Relaxed surfaces of MgBaSiTe4Sr4 (P4/nmm)

Miller indices refer to the conventional cell with roughly a = 4.7 Å, c = 35.6 Å. A slab's termination, or an adsorbate's site, needn't be the most stable one. Unless it was free, the lattice is the bulk crystal's, which may come from another functional.

A (001) slab (2 Ba, 2 Mg, 2 Si, 8 Sr and 8 Te atoms), relaxed in r2SCAN with the first 14 atoms held:
22
Lattice="4.7102 0 0 0 4.7102 0 0 0 47.944" pbc="T T F"
Si 2.355 0 12.094
Ba 0 2.355 13.107
Sr 2.355 0 16.467
Te 0 2.355 16.551
Te 2.355 0 19.833
Sr 0 2.355 19.89
Sr 2.355 0 23.215
Te 0 2.355 23.224
Te 2.355 0 26.572
Sr 0 2.355 26.583
Sr 2.355 0 29.929
Te 0 2.355 29.94
Te 2.355 0 33.288
Sr 0 2.355 33.296
Ba 2.355 0 7.883
Si 0 2.355 8.947
Mg 0 0 10.516
Mg 2.355 2.355 10.516
Te 0 2.355 36.632
Sr 2.355 0 36.673
Sr 0 2.355 39.915
Te 2.355 0 40.06
